Relaxed structures: I4/mmm Ba4As2O(001) on F-43m AlSb(110)

6 cells of Ba4As2O(001) on 6 of AlSb(110), with [010] along [1-1-1]; the film is strained by +4.0% and −2.0% in the plane and −0.4% along its normal. The learned potential PET-MAD placed the film on the substrate, for up to three pairs of terminations. DFT then relaxed up to 6 Å on each side of the interface, with the rest of the substrate held and the rest of the film rigid, and the same atoms of each slab alone.

The interface (66 Al, 36 As, 72 Ba, 18 O and 66 Sb atoms), relaxed in r2SCAN+rVV10:
258
Lattice="8.7189 6.1652 0 -8.7189 12.3304 0 0 0 61.44" pbc="T T F"
Sb 2.175 1.735 6.792
Sb -2.184 7.9 6.792
Sb 2.175 7.9 6.792
Sb 6.535 7.9 6.792
Sb -2.184 14.065 6.792
Sb 2.175 14.065 6.792
Al -0.007 0.486 7.602
Al -4.366 6.652 7.602
Al -0.007 6.652 7.602
Al 4.353 6.652 7.602
Al -4.366 12.817 7.602
Al -0.007 12.817 7.602
Al 2.182 3.056 9.119
Al -2.177 9.221 9.119
Al 2.182 9.221 9.119
Al 6.542 9.221 9.119
Al -2.177 15.386 9.119
Al 2.182 15.386 9.119
Sb 0.002 4.606 9.258
Sb 4.361 4.606 9.258
Sb -4.357 10.772 9.258
Sb 0.002 10.772 9.258
Sb 4.361 10.772 9.258
Sb 0.002 16.937 9.258
Al -0.001 0.021 11.418
Sb 2.181 1.571 11.372
Al -4.36 6.186 11.418
Al -0.001 6.186 11.418
Al 4.359 6.186 11.418
Sb -2.178 7.736 11.372
Sb 2.181 7.736 11.372
Sb 6.541 7.736 11.372
Al -4.36 12.351 11.418
Al -0.001 12.351 11.418
Sb -2.178 13.901 11.372
Sb 2.181 13.901 11.372
Al -2.18 3.083 13.575
Al 2.18 3.083 13.575
Sb 0 4.624 13.575
Sb 4.359 4.624 13.575
Al -6.539 9.248 13.575
Al -2.18 9.248 13.575
Al 2.18 9.248 13.575
Sb -4.359 10.789 13.575
Sb 0 10.789 13.575
Sb 4.359 10.789 13.575
Al -2.18 15.413 13.575
Sb 0 16.954 13.575
Al 0 0 15.754
Sb 2.18 1.541 15.754
Al -4.359 6.165 15.754
Al 0 6.165 15.754
Al 4.359 6.165 15.754
Sb -2.18 7.707 15.754
Sb 2.18 7.707 15.754
Sb 6.539 7.706 15.754
Al -4.359 12.33 15.754
Al 0 12.33 15.754
Sb -2.18 13.872 15.754
Sb 2.18 13.872 15.754
Al -2.18 3.083 17.934
Al 2.18 3.083 17.934
Sb 0 4.624 17.934
Sb 4.359 4.624 17.934
Al -6.539 9.248 17.934
Al -2.18 9.248 17.934
Al 2.18 9.248 17.934
Sb -4.359 10.789 17.934
Sb 0 10.789 17.934
Sb 4.359 10.789 17.934
Al -2.18 15.413 17.934
Sb 0 16.954 17.934
Al 0 0 20.114
Sb 2.18 1.541 20.114
Al -4.359 6.165 20.114
Al 0 6.165 20.114
Al 4.359 6.165 20.114
Sb -2.18 7.707 20.114
Sb 2.18 7.707 20.114
Sb 6.539 7.706 20.114
Al -4.359 12.33 20.114
Al 0 12.33 20.114
Sb -2.18 13.872 20.114
Sb 2.18 13.872 20.114
Al -2.18 3.083 22.294
Al 2.18 3.083 22.294
Sb 0 4.624 22.294
Sb 4.359 4.624 22.294
Al -6.539 9.248 22.294
Al -2.18 9.248 22.294
Al 2.18 9.248 22.294
Sb -4.359 10.789 22.294
Sb 0 10.789 22.294
Sb 4.359 10.789 22.294
Al -2.18 15.413 22.294
Sb 0 16.954 22.294
Sb 2.146 1.516 24.424
Al -4.36 12.357 24.404
Al 0.036 12.372 24.421
Sb -2.186 13.839 24.364
Al 8.651 6.127 24.499
Al -0.008 6.195 24.452
Sb -2.197 7.732 24.489
Sb 2.211 7.731 24.51
Sb 6.464 7.68 24.46
Sb 2.252 13.884 24.452
Al 4.35 6.056 24.611
Al 4.382 12.281 24.578
Sb -0.11 4.419 26.525
Al -6.563 9.45 26.48
Al 2.191 3.047 26.601
Al -2.154 9.394 26.589
Al 6.374 9.092 26.719
Al 2.233 9.358 26.667
Sb 0.018 10.918 26.665
Sb -4.315 10.976 26.68
Al -2.118 15.052 26.714
Sb -0.123 16.939 26.67
Sb 4.428 4.493 26.936
Sb 4.398 10.917 26.989
Al -0.133 6.62 27.856
Al -0.242 13.238 27.989
Al -4.038 13.264 28.132
Sb -6.781 13.543 28.492
Sb 2.126 7.576 28.644
Sb 2.171 14.242 28.714
Sb 6.519 7.415 28.79
Sb -2.047 8.036 28.894
Al -4.274 6.625 29.234
Al 4.223 5.974 29.341
Sb -2.063 14.086 29.79
Al -0.113 2.255 29.996
Ba 0.26 16.997 30.017
Ba 4.022 9.346 30.74
Ba -2.639 10.578 31.344
Ba 0.303 6.397 31.431
Ba -5.343 14.491 31.537
Ba 1.32 12.871 31.561
As -3.951 6.248 31.699
As 3.827 5.669 31.783
As -0.068 2.887 32.223
As -6.084 11.041 32.209
As 0.947 9.737 32.277
As -1.917 13.772 32.439
Ba 6.202 7.207 33.875
O -2.679 10.218 34.037
O 0.21 6.215 34.123
Ba -4.797 8.668 34.088
Ba -1.978 4.669 34.312
Ba 0.391 15.609 34.279
Ba 2.568 7.717 34.374
Ba 3.146 11.237 34.428
Ba -7.692 12.912 34.429
O 1.647 13.347 34.359
O -5.476 14.485 34.404
Ba 1.768 4.21 34.539
Ba -1.036 8.374 34.513
Ba -4.134 12.286 34.54
Ba -3.264 16.003 34.473
O 4.7 9.169 34.62
Ba -0.483 11.861 34.582
O -1.185 17.58 34.768
As -0.435 2.611 36.712
As 3.924 5.694 36.712
As -3.341 6.721 36.712
As 1.018 9.804 36.712
As -6.248 10.831 36.712
As -1.888 13.914 36.712
Ba 0.289 6.208 37.393
Ba 4.648 9.291 37.393
Ba -2.617 10.318 37.393
Ba 1.742 13.401 37.393
Ba -5.524 14.428 37.393
Ba -1.164 17.511 37.393
Ba -0.438 2.613 39.964
Ba 3.921 5.695 39.964
Ba -3.344 6.723 39.964
Ba 1.015 9.805 39.964
Ba -6.251 10.833 39.964
Ba -1.891 13.916 39.964
As 0.288 6.209 40.647
As 4.647 9.291 40.647
As -2.619 10.319 40.647
As 1.741 13.401 40.647
As -5.525 14.429 40.647
As -1.166 17.512 40.647
O -0.436 2.613 42.972
Ba 1.744 4.153 42.973
Ba -1.89 4.667 42.973
O 3.923 5.696 42.972
O -3.342 6.723 42.972
Ba 6.103 7.236 42.973
Ba 2.47 7.75 42.973
Ba -1.163 8.264 42.973
Ba -4.796 8.777 42.973
O 1.017 9.806 42.972
O -6.248 10.833 42.972
Ba 3.197 11.346 42.973
Ba -0.437 11.86 42.973
Ba -4.069 12.374 42.973
Ba -7.702 12.888 42.973
O -1.889 13.916 42.972
Ba 0.291 15.456 42.973
Ba -3.343 15.97 42.973
As 0.292 6.207 45.3
As 4.651 9.29 45.3
As -2.615 10.318 45.3
As 1.745 13.4 45.3
As -5.521 14.428 45.3
As -1.162 17.51 45.3
Ba -0.438 2.612 45.981
Ba 3.922 5.694 45.981
Ba -3.344 6.722 45.981
Ba 1.016 9.805 45.981
Ba -6.25 10.832 45.981
Ba -1.891 13.915 45.981
Ba 0.289 6.209 48.552
Ba 4.648 9.292 48.552
Ba -2.618 10.319 48.552
Ba 1.742 13.402 48.552
Ba -5.524 14.429 48.552
Ba -1.165 17.512 48.552
As -0.439 2.612 49.235
As 3.921 5.695 49.235
As -3.345 6.722 49.235
As 1.014 9.805 49.235
As -6.251 10.832 49.235
As -1.892 13.915 49.235
Ba 1.744 4.156 51.648
Ba 6.103 7.239 51.648
Ba -1.162 8.266 51.648
Ba 3.197 11.349 51.648
Ba -4.068 12.377 51.648
Ba 0.291 15.459 51.648
Ba -1.886 4.664 51.778
Ba 2.473 7.747 51.778
Ba -4.792 8.774 51.778
Ba -0.433 11.857 51.778
Ba -7.699 12.884 51.778
Ba -3.339 15.967 51.778
O 0.295 6.213 52.12
O 4.654 9.295 52.12
O -2.612 10.323 52.12
O 1.748 13.406 52.12
O -5.518 14.433 52.12
O -1.158 17.516 52.12
As -0.43 2.607 53.952
As 3.93 5.689 53.952
As -3.336 6.717 53.952
As 1.023 9.799 53.952
As -6.242 10.827 53.952
As -1.883 13.909 53.952
Ba 0.283 6.22 54.671
Ba 4.642 9.302 54.671
Ba -2.623 10.33 54.671
Ba 1.736 13.412 54.671
Ba -5.53 14.44 54.671
Ba -1.17 17.523 54.671

The strained slab of I4/mmm Ba4As2O(001) alone (36 As, 72 Ba and 18 O atoms), relaxed in r2SCAN+rVV10:
126
Lattice="8.7189 6.1652 0 -8.7189 12.3304 0 0 0 38.4" pbc="T T F"
Ba 0.095 6.081 7.559
Ba 4.813 9.418 7.557
Ba -2.546 10.393 7.561
Ba 1.63 13.353 7.562
Ba -5.448 14.486 7.562
Ba -1.261 17.432 7.563
As -0.496 2.677 8.205
As 3.96 5.616 8.237
As -3.31 6.652 8.203
As 0.95 9.875 8.238
As -6.266 10.826 8.248
As -1.904 13.912 8.181
O 0.261 6.199 10.103
O 4.648 9.3 10.1
O -2.625 10.326 10.105
O 1.72 13.399 10.107
O -5.531 14.431 10.107
O -1.184 17.502 10.108
Ba 2.457 7.746 10.259
Ba -4.737 8.674 10.335
Ba -7.788 12.985 10.338
Ba 1.801 4.204 10.535
Ba -1.905 4.666 10.522
Ba 6.014 7.182 10.53
Ba -1.103 8.316 10.533
Ba 3.105 11.292 10.53
Ba -0.519 11.955 10.463
Ba -4.225 12.273 10.531
Ba 0.414 15.553 10.539
Ba -3.29 15.872 10.463
As -0.451 2.612 12.934
As 3.908 5.695 12.934
As -3.357 6.722 12.934
As 1.002 9.805 12.934
As -6.264 10.832 12.934
As -1.904 13.915 12.934
Ba 0.273 6.209 13.614
Ba 4.633 9.292 13.614
Ba -2.633 10.319 13.614
Ba 1.726 13.402 13.614
Ba -5.54 14.43 13.614
Ba -1.18 17.512 13.614
Ba -0.454 2.614 16.186
Ba 3.905 5.696 16.186
Ba -3.36 6.724 16.186
Ba 0.999 9.806 16.186
Ba -6.267 10.834 16.186
Ba -1.907 13.917 16.186
As 0.272 6.21 16.868
As 4.631 9.292 16.868
As -2.635 10.32 16.868
As 1.725 13.402 16.868
As -5.541 14.43 16.868
As -1.182 17.512 16.868
O -0.452 2.614 19.193
Ba 1.728 4.154 19.195
Ba -1.906 4.668 19.194
O 3.908 5.697 19.193
O -3.358 6.724 19.193
Ba 6.087 7.237 19.195
Ba 2.454 7.751 19.194
Ba -1.178 8.264 19.195
Ba -4.812 8.778 19.194
O 1.001 9.807 19.193
O -6.264 10.834 19.193
Ba 3.181 11.347 19.195
Ba -0.453 11.861 19.194
Ba -4.085 12.375 19.195
Ba -7.718 12.889 19.194
O -1.905 13.917 19.193
Ba 0.275 15.457 19.195
Ba -3.359 15.971 19.194
As 0.275 6.208 21.522
As 4.635 9.291 21.522
As -2.631 10.319 21.522
As 1.729 13.401 21.522
As -5.537 14.429 21.522
As -1.178 17.511 21.522
Ba -0.454 2.613 22.202
Ba 3.906 5.696 22.202
Ba -3.36 6.723 22.202
Ba 1 9.806 22.202
Ba -6.266 10.833 22.202
Ba -1.907 13.916 22.202
Ba 0.273 6.21 24.774
Ba 4.632 9.293 24.774
Ba -2.634 10.32 24.774
Ba 1.726 13.403 24.774
Ba -5.54 14.43 24.774
Ba -1.181 17.513 24.774
As -0.455 2.613 25.456
As 3.905 5.696 25.456
As -3.361 6.723 25.456
As 0.998 9.806 25.456
As -6.267 10.834 25.456
As -1.908 13.916 25.456
Ba 1.728 4.157 27.869
Ba 6.088 7.24 27.869
Ba -1.178 8.267 27.869
Ba 3.181 11.35 27.869
Ba -4.085 12.378 27.869
Ba 0.275 15.46 27.869
Ba -1.902 4.665 28
Ba 2.457 7.747 28
Ba -4.809 8.775 28
Ba -0.449 11.858 28
Ba -7.715 12.885 28
Ba -3.355 15.968 28
O 0.279 6.214 28.342
O 4.638 9.296 28.342
O -2.628 10.324 28.342
O 1.732 13.407 28.342
O -5.534 14.434 28.342
O -1.174 17.517 28.342
As -0.446 2.608 30.173
As 3.914 5.69 30.173
As -3.352 6.718 30.173
As 1.007 9.8 30.173
As -6.258 10.828 30.173
As -1.899 13.91 30.173
Ba 0.267 6.221 30.892
Ba 4.626 9.303 30.892
Ba -2.639 10.331 30.892
Ba 1.72 13.413 30.892
Ba -5.546 14.441 30.892
Ba -1.186 17.523 30.892
